Relaxed structures: P213 FeSi(110) on Pn-3m Cu2O(110)

1 cell of FeSi(110) on 1 of Cu2O(110), with [001] along [001]; the film is strained by −3.6% and −3.6% in the plane and +2.8% along its normal. The learned potential PET-MAD placed the film on the substrate, for up to three pairs of terminations. DFT then relaxed up to 6 Å on each side of the interface, with the rest of the substrate held and the rest of the film rigid, and the same atoms of each slab alone.

The strained slab of P213 FeSi(110) alone (32 Fe and 32 Si atoms), relaxed in r2SCAN+rVV10:
64
Lattice="4.2398 0 0 0 5.996 0 0 0 38.4" pbc="T T F"
Si 1.451 3.549 6.683
Si 2.268 1.202 7.198
Fe 3.578 2.982 7.305
Fe 0.189 0.696 7.978
Fe 2.35 5.14 8.135
Si 0.182 4.599 8.757
Fe 1.432 2.792 8.904
Si 3.602 2.164 9.446
Si 1.496 0.633 9.814
Si 2.272 4.216 10.402
Fe 3.566 5.979 10.434
Fe 0.236 3.65 11.149
Fe 2.359 2.138 11.319
Si 0.161 1.59 12.029
Fe 1.434 5.803 12.022
Si 3.609 5.142 12.598
Si 1.49 3.638 13.018
Si 2.276 1.194 13.59
Fe 3.551 2.978 13.612
Fe 0.241 0.645 14.328
Fe 2.361 5.136 14.486
Fe 1.433 2.804 15.198
Si 0.157 4.587 15.221
Si 3.609 2.144 15.794
Si 1.49 0.64 16.214
Si 2.276 4.192 16.786
Fe 3.551 5.976 16.808
Fe 0.241 3.643 17.524
Fe 2.361 2.138 17.682
Si 0.157 1.589 18.418
Fe 1.433 5.802 18.394
Si 3.609 5.142 18.99
Si 1.49 3.638 19.41
Si 2.276 1.194 19.982
Fe 3.551 2.978 20.004
Fe 0.241 0.645 20.72
Fe 2.361 5.136 20.878
Fe 1.433 2.804 21.59
Si 0.157 4.587 21.614
Si 3.609 2.144 22.186
Si 1.49 0.64 22.607
Si 2.276 4.192 23.178
Fe 3.551 5.976 23.2
Fe 0.241 3.643 23.916
Fe 2.361 2.138 24.074
Si 0.157 1.589 24.81
Fe 1.433 5.802 24.786
Si 3.609 5.142 25.382
Si 1.49 3.638 25.803
Si 2.28 1.192 26.366
Fe 3.555 2.979 26.393
Fe 0.236 0.65 27.085
Fe 2.358 5.131 27.262
Fe 1.448 2.797 27.963
Si 0.161 4.573 27.992
Si 3.612 2.162 28.58
Si 1.481 0.621 28.951
Fe 3.546 5.995 29.508
Si 2.296 4.161 29.651
Fe 0.226 3.661 30.242
Fe 2.316 2.067 30.425
Si 0.166 1.593 31.15
Fe 1.457 5.774 31.093
Si 3.574 5.205 31.689
